Relaxed surfaces of BaK2S2 (P-3m1)

Miller indices refer to the conventional cell with roughly a = 4.8 Å, c = 7.9 Å. A slab's termination, or an adsorbate's site, needn't be the most stable one. Unless it was free, the lattice is the bulk crystal's, which may come from another functional.

A (0001) slab (2 Ba, 4 K and 4 S atoms), relaxed in r2SCAN:
10
Lattice="4.8598 0 0 -2.4299 4.2087 0 0 0 29.7382" pbc="T T F"
K 0 2.806 7.909
S 2.43 1.403 9.138
Ba 0 0 10.862
S 0 2.806 12.583
K 2.43 1.403 13.819
K 0 2.806 15.919
S 2.43 1.403 17.155
Ba 0 0 18.876
S 0 2.806 20.6
K 2.43 1.403 21.829
